Relaxed crystal structures

Ga4SiO8 (C2/m), relaxed in r2SCAN:
{"group": "C2/m", "cell": {"a": 12.291, "b": 2.942, "c": 9.311, "beta": 126.2}, "sites": [["Ga", "4i", 0.2435, 0, 0.6434], ["Ga", "4i", 0.461, 0, 0.2774], ["Si", "2a", 0, 0, 0], ["O", "4i", 0.1156, 0, 0.7031], ["O", "4i", 0.1523, 0, 0.2066], ["O", "4i", 0.3544, 0, 0.5367], ["O", "4i", 0.4447, 0, 0.0681]]}

In4SiO8 (C2/m), relaxed in r2SCAN:
{"group": "C2/m", "cell": {"a": 13.223, "b": 3.185, "c": 10.081, "beta": 127.45}, "sites": [["In", "4i", 0.2477, 0, 0.648], ["In", "4i", 0.456, 0, 0.2577], ["Si", "2a", 0, 0, 0], ["O", "4i", 0.1268, 0, 0.718], ["O", "4i", 0.124, 0, 0.2052], ["O", "4i", 0.3533, 0, 0.5327], ["O", "4i", 0.4303, 0, 0.0361]]}

In4SnO8 (C2/m), relaxed in r2SCAN:
{"group": "C2/m", "cell": {"a": 13.214, "b": 3.337, "c": 10.349, "beta": 124.95}, "sites": [["In", "4i", 0.2421, 0, 0.6367], ["In", "4i", 0.4618, 0, 0.2782], ["Sn", "2a", 0, 0, 0], ["O", "4i", 0.1132, 0, 0.6969], ["O", "4i", 0.1518, 0, 0.2226], ["O", "4i", 0.3526, 0, 0.5337], ["O", "4i", 0.4358, 0, 0.0623]]}

Al4SiO8 (C2/m), relaxed in PBEsol:
{"group": "C2/m", "cell": {"a": 11.791, "b": 2.863, "c": 9.049, "beta": 125.38}, "sites": [["Al", "4i", 0.2419, 0, 0.64], ["Al", "4i", 0.4619, 0, 0.281], ["Si", "2a", 0, 0, 0], ["O", "4i", 0.1116, 0, 0.6972], ["O", "4i", 0.1574, 0, 0.2119], ["O", "4i", 0.3552, 0, 0.5383], ["O", "4i", 0.442, 0, 0.072]]}
